Relaxed structures from a DFT study of the etch step (*C)3SiH + HF(g) → (*C)3SiF + H2(g) (HF replacing H) on 4H-SiC(0001), with one H on each top Si atom

They can include metastable forms, forms that only their symmetry keeps from distorting, and reference structures, such as a clean host or a free molecule. Many lattices were held, and may come from another functional. Learned potentials proposed many of the starting structures, and made any amorphous part.

A slab (48 C, 1 F, 25 H and 48 Si atoms), relaxed in r2SCAN+rVV10 with the first 36 atoms held:
122
Lattice="10.6518 0 0 -5.3259 9.2248 0 0 0 27.5" pbc="T T F"
H 0 0 6
H 5.326 0 6
H 2.663 1.537 6
H 7.989 1.537 6
H 0 3.075 6
H 5.326 3.075 6
H -2.663 4.612 6
H 2.663 4.612 6
H 0 6.15 6
H 5.326 6.15 6
H -2.663 7.687 6
H 2.663 7.687 6
C 0 0 7.098
C 5.326 0 7.098
C 2.663 1.537 7.098
C 7.989 1.537 7.098
C 0 3.075 7.098
C 5.326 3.075 7.098
C -2.663 4.612 7.098
C 2.663 4.612 7.098
C 0 6.15 7.098
C 5.326 6.15 7.098
C -2.663 7.687 7.098
C 2.663 7.687 7.098
Si 3.551 0 7.729
Si 8.877 0 7.729
Si 0.888 1.537 7.729
Si 6.214 1.537 7.729
Si -1.775 3.075 7.729
Si 3.551 3.075 7.729
Si 0.888 4.612 7.729
Si 6.213 4.612 7.729
Si -1.775 6.15 7.729
Si 3.551 6.15 7.729
Si -4.438 7.687 7.729
Si 0.888 7.687 7.729
C 3.551 0 9.615
C 8.877 0 9.615
C 0.888 1.537 9.615
C 6.214 1.537 9.615
C -1.775 3.075 9.615
C 3.551 3.075 9.615
C 0.888 4.612 9.615
C 6.213 4.613 9.615
C -1.775 6.15 9.615
C 3.551 6.15 9.615
C -4.438 7.687 9.615
C 0.887 7.687 9.615
Si 0 0 10.244
Si 5.326 0 10.244
Si 2.663 1.538 10.244
Si 7.989 1.537 10.243
Si 0 3.075 10.243
Si 5.326 3.075 10.243
Si -2.663 4.612 10.243
Si 2.663 4.612 10.244
Si 0 6.15 10.243
Si 5.326 6.15 10.243
Si -2.663 7.688 10.243
Si 2.663 7.687 10.244
C 0 0 12.126
C 5.326 0 12.126
C 2.663 1.537 12.126
C 7.989 1.537 12.125
C 0.001 3.074 12.125
C 5.326 3.075 12.125
C -2.663 4.612 12.125
C 2.663 4.612 12.126
C 0 6.15 12.125
C 5.325 6.15 12.125
C -2.663 7.688 12.125
C 2.663 7.687 12.126
Si 1.775 0 12.761
Si 7.101 0 12.761
Si -0.888 1.537 12.761
Si 4.438 1.537 12.761
Si 1.776 3.075 12.761
Si 7.101 3.073 12.757
Si -0.886 4.612 12.757
Si 4.438 4.612 12.76
Si 1.775 6.15 12.761
Si -3.551 6.151 12.756
Si -0.887 7.687 12.76
Si 4.438 7.688 12.761
C -3.552 6.152 14.649
C 1.775 -0.001 14.652
C 7.101 0 14.651
C -0.887 1.536 14.652
C 4.438 1.537 14.652
C 1.775 3.075 14.651
C 7.101 3.075 14.65
C -0.887 4.613 14.65
C 4.438 4.612 14.651
C 1.775 6.15 14.652
C -0.888 7.688 14.651
C 4.439 7.687 14.652
Si -2.664 4.613 15.24
Si 0 -0.001 15.274
Si 5.326 0 15.271
Si 2.663 1.537 15.271
Si 7.99 1.535 15.272
Si 0.001 3.073 15.272
Si 5.324 3.075 15.27
Si 2.662 4.612 15.271
Si 5.324 6.149 15.27
Si 0.001 6.152 15.27
Si -2.662 7.689 15.27
Si 2.663 7.687 15.271
H -2.675 4.633 16.741
H 2.663 1.537 16.76
H 7.986 1.543 16.76
H -0.003 3.079 16.76
H 5.33 3.077 16.76
H 2.664 4.612 16.76
H -0.004 6.147 16.76
H 5.333 6.145 16.759
H -2.663 7.678 16.759
H 2.663 7.687 16.76
H -5.325 9.222 16.763
H -0.001 9.223 16.76
H -2.198 3.847 18.154
F -1.917 3.364 18.895

A slab (48 C, 1 F, 25 H and 48 Si atoms), relaxed in r2SCAN+rVV10 with the first 36 atoms held:
122
Lattice="10.6518 0 0 -5.3259 9.2248 0 0 0 27.5" pbc="T T F"
H 0 0 6
H 5.326 0 6
H 2.663 1.537 6
H 7.989 1.537 6
H 0 3.075 6
H 5.326 3.075 6
H -2.663 4.612 6
H 2.663 4.612 6
H 0 6.15 6
H 5.326 6.15 6
H -2.663 7.687 6
H 2.663 7.687 6
C 0 0 7.098
C 5.326 0 7.098
C 2.663 1.537 7.098
C 7.989 1.537 7.098
C 0 3.075 7.098
C 5.326 3.075 7.098
C -2.663 4.612 7.098
C 2.663 4.612 7.098
C 0 6.15 7.098
C 5.326 6.15 7.098
C -2.663 7.687 7.098
C 2.663 7.687 7.098
Si 3.551 0 7.729
Si 8.877 0 7.729
Si 0.888 1.537 7.729
Si 6.214 1.537 7.729
Si -1.775 3.075 7.729
Si 3.551 3.075 7.729
Si 0.888 4.612 7.729
Si 6.213 4.612 7.729
Si -1.775 6.15 7.729
Si 3.551 6.15 7.729
Si -4.438 7.687 7.729
Si 0.888 7.687 7.729
C 3.551 0 9.615
C 8.876 0 9.615
C 0.888 1.537 9.615
C 6.214 1.537 9.615
C -1.775 3.075 9.615
C 3.551 3.075 9.615
C 0.888 4.612 9.615
C 6.214 4.612 9.615
C -1.775 6.15 9.615
C 3.551 6.15 9.615
C -4.438 7.687 9.615
C 0.888 7.687 9.615
Si 0 0 10.244
Si 5.326 0 10.244
Si 2.663 1.537 10.243
Si 7.989 1.537 10.244
Si 0 3.075 10.244
Si 5.326 3.075 10.243
Si -2.663 4.612 10.244
Si 2.663 4.612 10.244
Si 0 6.15 10.243
Si 5.326 6.15 10.243
Si -2.663 7.687 10.243
Si 2.663 7.687 10.243
C 0 0.001 12.125
C 5.326 -0.001 12.125
C 2.663 1.538 12.125
C 7.989 1.537 12.126
C 0.001 3.075 12.126
C 5.326 3.074 12.126
C -2.663 4.612 12.127
C 2.664 4.612 12.125
C 0.001 6.149 12.126
C 5.326 6.15 12.126
C -2.663 7.688 12.126
C 2.663 7.687 12.125
Si 1.775 0.001 12.76
Si 7.101 -0.001 12.761
Si -0.888 1.537 12.761
Si 4.438 1.537 12.76
Si 1.776 3.075 12.76
Si 7.1 3.073 12.759
Si -0.885 4.612 12.759
Si 4.438 4.612 12.761
Si 1.776 6.15 12.76
Si -3.551 6.152 12.759
Si -0.887 7.687 12.761
Si 4.438 7.688 12.76
C 1.775 0 14.651
C 7.102 0.001 14.65
C -0.888 1.537 14.652
C 4.439 1.537 14.65
C 1.775 3.075 14.65
C 7.103 3.078 14.655
C -0.891 4.612 14.655
C 4.437 4.612 14.652
C -3.549 6.147 14.654
C 1.775 6.15 14.65
C -0.886 7.688 14.652
C 4.438 7.688 14.651
Si -2.663 4.612 15.23
Si 0 0 15.27
Si 5.327 0.001 15.271
Si 2.663 1.538 15.269
Si 7.991 1.535 15.273
Si 0.002 3.072 15.273
Si 5.323 3.075 15.272
Si 2.662 4.612 15.271
Si 5.323 6.149 15.272
Si 0.002 6.152 15.272
Si -2.661 7.69 15.272
Si 2.662 7.688 15.269
H 0 -0.001 16.759
H 5.328 0.002 16.76
H 2.664 1.539 16.759
H 7.988 1.527 16.761
H 0.012 3.068 16.76
H 5.316 3.067 16.76
F -2.663 4.614 16.837
H 2.661 4.612 16.76
H 0.011 6.155 16.759
H 5.316 6.153 16.759
H -2.661 7.697 16.759
H 2.661 7.687 16.759
H -3.373 6.007 19.448
H -3.745 6.529 19.825

A slab (48 C, 1 F, 25 H and 48 Si atoms), relaxed in r2SCAN+rVV10 with the first 36 atoms held:
122
Lattice="10.6518 0 0 -5.3259 9.2248 0 0 0 27.5" pbc="T T F"
H 0 0 6
H 5.326 0 6
H 2.663 1.537 6
H 7.989 1.537 6
H 0 3.075 6
H 5.326 3.075 6
H -2.663 4.612 6
H 2.663 4.612 6
H 0 6.15 6
H 5.326 6.15 6
H -2.663 7.687 6
H 2.663 7.687 6
C 0 0 7.098
C 5.326 0 7.098
C 2.663 1.537 7.098
C 7.989 1.537 7.098
C 0 3.075 7.098
C 5.326 3.075 7.098
C -2.663 4.612 7.098
C 2.663 4.612 7.098
C 0 6.15 7.098
C 5.326 6.15 7.098
C -2.663 7.687 7.098
C 2.663 7.687 7.098
Si 3.551 0 7.729
Si 8.877 0 7.729
Si 0.888 1.537 7.729
Si 6.214 1.537 7.729
Si -1.775 3.075 7.729
Si 3.551 3.075 7.729
Si 0.888 4.612 7.729
Si 6.213 4.612 7.729
Si -1.775 6.15 7.729
Si 3.551 6.15 7.729
Si -4.438 7.687 7.729
Si 0.888 7.687 7.729
C 3.551 0 9.615
C 8.877 0 9.615
C 0.888 1.538 9.615
C 6.214 1.537 9.615
C -1.775 3.075 9.615
C 3.551 3.075 9.615
C 0.888 4.612 9.615
C 6.214 4.612 9.615
C -1.775 6.15 9.615
C 3.551 6.15 9.615
C -4.438 7.687 9.615
C 0.888 7.687 9.615
Si 0 0 10.244
Si 5.326 0 10.244
Si 2.663 1.538 10.243
Si 7.989 1.537 10.243
Si 0 3.075 10.244
Si 5.326 3.075 10.243
Si -2.663 4.612 10.243
Si 2.663 4.612 10.244
Si 0 6.15 10.244
Si 5.326 6.15 10.243
Si -2.663 7.688 10.243
Si 2.663 7.687 10.243
C 0 0 12.125
C 5.326 0 12.125
C 2.663 1.538 12.125
C 7.989 1.537 12.125
C 0 3.075 12.126
C 5.326 3.075 12.125
C -2.663 4.612 12.125
C 2.663 4.612 12.126
C 0 6.15 12.126
C 5.326 6.15 12.125
C -2.663 7.688 12.125
C 2.662 7.687 12.125
Si 1.776 0 12.76
Si 7.101 0 12.761
Si -0.888 1.538 12.76
Si 4.438 1.537 12.76
Si 1.775 3.075 12.761
Si 7.102 3.074 12.76
Si -0.888 4.612 12.761
Si 4.438 4.611 12.758
Si -3.549 6.15 12.757
Si 1.775 6.15 12.761
Si -0.887 7.687 12.761
Si 4.437 7.689 12.757
C 4.438 1.537 14.65
C 1.775 0 14.651
C 7.101 0 14.652
C -0.888 1.538 14.65
C 1.776 3.075 14.652
C 7.102 3.074 14.65
C -0.888 4.613 14.653
C 4.438 4.611 14.651
C -3.55 6.15 14.65
C 1.775 6.149 14.652
C -0.888 7.687 14.652
C 4.438 7.689 14.651
Si 5.326 6.15 15.242
Si 0.001 0.003 15.269
Si 5.326 0 15.271
Si 2.664 1.538 15.271
Si 7.989 1.537 15.271
Si 0 3.075 15.271
Si 5.327 3.071 15.27
Si 2.662 4.612 15.271
Si 7.989 4.61 15.272
Si -0.001 6.15 15.271
Si -2.662 7.689 15.269
Si 2.661 7.687 15.27
H 5.322 6.17 16.743
H -0.001 0.003 16.758
H 5.325 0 16.76
H 2.664 1.536 16.76
H 7.991 1.536 16.76
H -0.001 3.074 16.76
H 5.325 3.073 16.758
H 2.67 4.615 16.761
H 7.979 4.615 16.761
H 0 6.15 16.761
H -2.667 7.683 16.759
H 2.667 7.685 16.759
H 5.594 5.219 18.145
F 5.745 4.677 18.883

A slab (48 C, 1 F, 25 H and 48 Si atoms), relaxed in r2SCAN+rVV10 with the first 36 atoms held:
122
Lattice="10.6518 0 0 -5.3259 9.2248 0 0 0 27.5" pbc="T T F"
H 0 0 6
H 5.326 0 6
H 2.663 1.537 6
H 7.989 1.537 6
H 0 3.075 6
H 5.326 3.075 6
H -2.663 4.612 6
H 2.663 4.612 6
H 0 6.15 6
H 5.326 6.15 6
H -2.663 7.687 6
H 2.663 7.687 6
C 0 0 7.098
C 5.326 0 7.098
C 2.663 1.537 7.098
C 7.989 1.537 7.098
C 0 3.075 7.098
C 5.326 3.075 7.098
C -2.663 4.612 7.098
C 2.663 4.612 7.098
C 0 6.15 7.098
C 5.326 6.15 7.098
C -2.663 7.687 7.098
C 2.663 7.687 7.098
Si 3.551 0 7.729
Si 8.877 0 7.729
Si 0.888 1.537 7.729
Si 6.214 1.537 7.729
Si -1.775 3.075 7.729
Si 3.551 3.075 7.729
Si 0.888 4.612 7.729
Si 6.213 4.612 7.729
Si -1.775 6.15 7.729
Si 3.551 6.15 7.729
Si -4.438 7.687 7.729
Si 0.888 7.687 7.729
C 3.551 0 9.615
C 8.877 0 9.615
C 0.888 1.538 9.615
C 6.214 1.537 9.615
C -1.775 3.075 9.615
C 3.551 3.075 9.615
C 0.888 4.612 9.615
C 6.214 4.612 9.615
C -1.775 6.15 9.615
C 3.551 6.15 9.615
C -4.438 7.687 9.615
C 0.887 7.687 9.615
Si 0 0 10.243
Si 5.326 0 10.244
Si 2.663 1.538 10.244
Si 7.989 1.537 10.244
Si 0 3.075 10.244
Si 5.326 3.075 10.243
Si -2.663 4.612 10.243
Si 2.663 4.612 10.244
Si 0 6.15 10.244
Si 5.326 6.15 10.243
Si -2.663 7.687 10.243
Si 2.663 7.687 10.243
C 0 0 12.125
C 5.326 0 12.126
C 2.663 1.538 12.126
C 7.989 1.537 12.125
C 0 3.075 12.126
C 5.326 3.075 12.125
C -2.662 4.612 12.125
C 2.663 4.612 12.126
C 0 6.15 12.126
C 5.326 6.15 12.125
C -2.662 7.688 12.125
C 2.663 7.687 12.125
Si 1.776 0 12.76
Si 7.101 0 12.761
Si -0.887 1.538 12.761
Si 4.438 1.537 12.761
Si 1.776 3.075 12.761
Si 7.102 3.075 12.76
Si -0.887 4.612 12.761
Si 4.438 4.611 12.758
Si -3.549 6.15 12.758
Si 1.775 6.15 12.76
Si -0.887 7.687 12.761
Si 4.438 7.689 12.756
C 7.102 3.074 14.65
C 4.437 7.689 14.649
C 1.776 0.001 14.651
C 7.102 0 14.652
C -0.887 1.538 14.652
C 4.438 1.537 14.651
C 1.776 3.075 14.653
C -0.888 4.612 14.653
C 4.439 4.612 14.651
C -3.549 6.15 14.651
C 1.775 6.15 14.651
C -0.887 7.687 14.652
Si 5.326 6.151 15.243
Si 0.001 0.002 15.268
Si 5.326 0 15.272
Si 2.664 1.538 15.272
Si 7.989 1.538 15.271
Si 0.001 3.075 15.272
Si 5.328 3.072 15.271
Si 2.662 4.613 15.271
Si 7.989 4.61 15.271
Si 0 6.15 15.271
Si -2.662 7.689 15.27
Si 2.661 7.687 15.269
H 5.33 6.173 16.743
H 2.664 1.537 16.761
H 7.988 1.541 16.76
H 0 3.074 16.761
H 5.329 3.074 16.759
H 2.67 4.618 16.761
H 7.982 4.613 16.761
H 0.002 6.15 16.76
H -2.665 7.686 16.76
H 2.668 7.684 16.759
H 0 9.224 16.761
H 5.325 9.221 16.758
H 4.936 5.225 18.155
F 4.822 4.652 18.876

A slab (48 C, 1 F, 23 H and 48 Si atoms), relaxed in r2SCAN+rVV10 with the first 36 atoms held:
120
Lattice="10.6518 0 0 -5.3259 9.2248 0 0 0 27.5" pbc="T T F"
H 0 0 6
H 5.326 0 6
H 2.663 1.537 6
H 7.989 1.537 6
H 0 3.075 6
H 5.326 3.075 6
H -2.663 4.612 6
H 2.663 4.612 6
H 0 6.15 6
H 5.326 6.15 6
H -2.663 7.687 6
H 2.663 7.687 6
C 0 0 7.098
C 5.326 0 7.098
C 2.663 1.537 7.098
C 7.989 1.537 7.098
C 0 3.075 7.098
C 5.326 3.075 7.098
C -2.663 4.612 7.098
C 2.663 4.612 7.098
C 0 6.15 7.098
C 5.326 6.15 7.098
C -2.663 7.687 7.098
C 2.663 7.687 7.098
Si 3.551 0 7.729
Si 8.877 0 7.729
Si 0.888 1.537 7.729
Si 6.214 1.537 7.729
Si -1.775 3.075 7.729
Si 3.551 3.075 7.729
Si 0.888 4.612 7.729
Si 6.213 4.612 7.729
Si -1.775 6.15 7.729
Si 3.551 6.15 7.729
Si -4.438 7.687 7.729
Si 0.888 7.687 7.729
C 3.551 0 9.615
C 8.877 0 9.615
C 0.888 1.537 9.615
C 6.214 1.537 9.615
C -1.775 3.075 9.615
C 3.551 3.075 9.615
C 0.888 4.612 9.615
C 6.213 4.612 9.615
C -1.775 6.15 9.615
C 3.551 6.15 9.615
C -4.438 7.687 9.615
C 0.888 7.687 9.615
Si 0 0 10.244
Si 5.326 0 10.244
Si 2.663 1.537 10.243
Si 7.989 1.537 10.244
Si 0 3.075 10.244
Si 5.326 3.075 10.244
Si -2.663 4.612 10.244
Si 2.663 4.612 10.244
Si 0 6.15 10.244
Si 5.326 6.15 10.244
Si -2.663 7.687 10.243
Si 2.663 7.687 10.244
C 0 0.001 12.125
C 5.326 -0.001 12.125
C 2.663 1.537 12.125
C 7.989 1.537 12.126
C 0 3.075 12.126
C 5.326 3.075 12.126
C -2.663 4.612 12.127
C 2.664 4.612 12.125
C 0 6.15 12.126
C 5.326 6.15 12.126
C -2.663 7.688 12.126
C 2.663 7.687 12.125
Si 1.775 0.001 12.76
Si 7.101 0 12.761
Si -0.888 1.537 12.761
Si 4.438 1.537 12.76
Si 1.776 3.075 12.76
Si 7.1 3.073 12.759
Si -0.886 4.612 12.759
Si 4.438 4.613 12.761
Si 1.776 6.15 12.76
Si -3.551 6.152 12.759
Si -0.888 7.687 12.761
Si 4.438 7.688 12.76
C 1.775 -0.001 14.651
C 7.101 0.001 14.651
C -0.887 1.537 14.652
C 4.439 1.538 14.651
C 1.775 3.075 14.65
C 7.103 3.078 14.655
C -0.891 4.612 14.654
C 4.438 4.612 14.652
C -3.549 6.147 14.654
C 1.775 6.15 14.65
C -0.887 7.688 14.652
C 4.439 7.687 14.65
Si -2.663 4.613 15.23
Si 0 -0.001 15.271
Si 5.326 0.001 15.271
Si 2.663 1.538 15.269
Si 7.99 1.535 15.273
Si 0.001 3.072 15.273
Si 5.323 3.076 15.273
Si 2.662 4.612 15.27
Si 5.323 6.15 15.272
Si 0.001 6.152 15.273
Si -2.662 7.69 15.273
Si 2.663 7.688 15.269
H 5.327 0.002 16.76
H 2.662 1.537 16.758
H 7.988 1.527 16.761
H 0.009 3.07 16.761
H 5.317 3.069 16.761
F -2.663 4.613 16.836
H 2.661 4.612 16.76
H 0.009 6.154 16.761
H 5.318 6.156 16.76
H -2.664 7.698 16.761
H 2.663 7.688 16.758
H -5.325 9.223 16.76
